Relaxed crystal structures

MgGeO3 (C2221), relaxed in r2SCAN:
{"group": "C222_1", "cell": {"a": 11.714, "b": 5.033, "c": 4.724}, "sites": [["Mg", "4a", 0.7491, 0, 0], ["Ge", "4a", 0.083, 0, 0], ["O", "4b", 0, 0.823, 0.25], ["O", "8c", 0.1709, 0.2088, 0.1973]]}

MgGeO3 (P21/m), relaxed in r2SCAN:
{"group": "P2_1/m", "cell": {"a": 8.612, "b": 2.942, "c": 9.515, "beta": 95.41}, "sites": [["Ge", "2e", 0.4067, 0.75, 0.0926], ["Ge", "2e", 0.8558, 0.25, 0.4397], ["Mg", "2e", 0.2458, 0.25, 0.296], ["Mg", "2e", 0.5673, 0.75, 0.3745], ["O", "2e", 0.3855, 0.25, 0.968], ["O", "2e", 0.2284, 0.75, 0.1653], ["O", "2e", 0.4801, 0.25, 0.2414], ["O", "2e", 0.7968, 0.75, 0.3324], ["O", "2e", 0.0709, 0.25, 0.4194], ["O", "2e", 0.3398, 0.75, 0.4764]]}

MgGeO3 (P-1), no spin, relaxed in r2SCAN:
{"group": "P-1", "cell": {"a": 8.614, "b": 3.069, "c": 9.788, "alpha": 79.38, "beta": 95.51, "gamma": 84.87}, "sites": [["Ge", "2i", 0.3954, 0.708, 0.088], ["Ge", "2i", 0.8476, 0.1622, 0.4339], ["Mg", "2i", 0.2273, 0.2381, 0.283], ["Mg", "2i", 0.5558, 0.7768, 0.3804], ["O", "2i", 0.3877, 0.2802, 0.9794], ["O", "2i", 0.2177, 0.8166, 0.1569], ["O", "2i", 0.4788, 0.3629, 0.2535], ["O", "2i", 0.7886, 0.7349, 0.3407], ["O", "2i", 0.0563, 0.1871, 0.4011], ["O", "2i", 0.3435, 0.8212, 0.48]]}

MgGeO3 (C2), relaxed in r2SCAN:
{"group": "C2", "cell": {"a": 10.732, "b": 5.393, "c": 4.533, "beta": 92.46}, "sites": [["Mg", "4c", 0.2138, 0.46, 0.2899], ["Ge", "4c", 0.0862, -0.0203, 0.182], ["O", "4c", 0.0437, 0.2678, 0.3833], ["O", "4c", 0.2016, 0.1535, 0.0193], ["O", "4c", 0.1505, 0.7858, 0.454]]}

MgGeO3 (C2/m), relaxed in r2SCAN:
{"group": "C2/m", "cell": {"a": 12.372, "b": 2.904, "c": 5.944, "beta": 102.47}, "sites": [["Mg", "2a", 0, 0, 0], ["Mg", "2c", 0, 0, 0.5], ["Ge", "4i", 0.678, 0, 0.3042], ["O", "4i", 0.5207, 0, 0.2604], ["O", "4i", 0.1714, 0, 0.113], ["O", "4i", 0.1732, 0, 0.5445]]}
